Mg6Ga5N (R-3c)

The starting structure is a guess, made by putting other elements into another crystal's structure, and relaxing or resizing it with learned potentials.

How was it computed?
r2SCAN: meta-GGA DFT (our DFT code), gave the structure
PBEsol: plane-wave DFT (our DFT code), relaxed for itself
PET-OMat-S: machine-learned potential, relaxed for itself
HSE06: hybrid DFT (our DFT code), relaxed for itself

Computing times, on virtual CPUs of a shared AMD EPYC server
Method | k-points | One run
r2SCAN (our DFT code) | 5×5×5 | 61 s on 2 CPUs
r2SCAN (VASP) | 5×5×5 | not given
PBEsol (our DFT code) | 5×5×5 | 58 s on 1 CPU
r2SCAN+SOC (our DFT code) | 5×5×5 | 59 s on 6 CPUs
HSE06 (our DFT code) | 5×5×5 | 61 s on 16 CPUs
PET-OMat-S | n/a | under 1 s on 1 CPU
One run is the wall time to compute the 24-atom cell from scratch, at fixed geometry with those k-points, plus any analysis of its bands, orbitals and charges, which differs between methods.

HSE06 tends to make a metal's bands too wide and its moments too large, so a GGA is often nearer to measurement. The density of states is a broadened average over interpolated bands, and can be 20% or more from the value at the Fermi level itself.

Where are the atoms?
The crystal is trigonal, R-3c (No. 167, hexagonal axes), with a = 6.546 Å, c = 34.785 Å. Its sites are N 6b (0, 0, 0); Mg 36f (0.0848, 0.3069, 0.0347); Ga 12c (0, 0, 0.1868), 18e (0, 0.2347, 1/4).

What does the calculation predict?
Property | Method and value
Formation energy (eV/atom) | r2SCAN gives −0.263, PBEsol gives −0.243, PET-OMat-S gives −0.214, HSE06 gives −0.218
Bulk modulus (GPa) | PBEsol gives 57, PET-OMat-S gives 47
Density of states within 0.4 eV of E_F (states/eV per atom) | r2SCAN gives 0.25, PBEsol gives 0.28, HSE06 gives 0.24
Shear modulus (GPa) | PBEsol gives 20, PET-OMat-S gives 15

What is known of its stability?
At 0 K, PBEsol finds no imaginary vibration at the zone centre.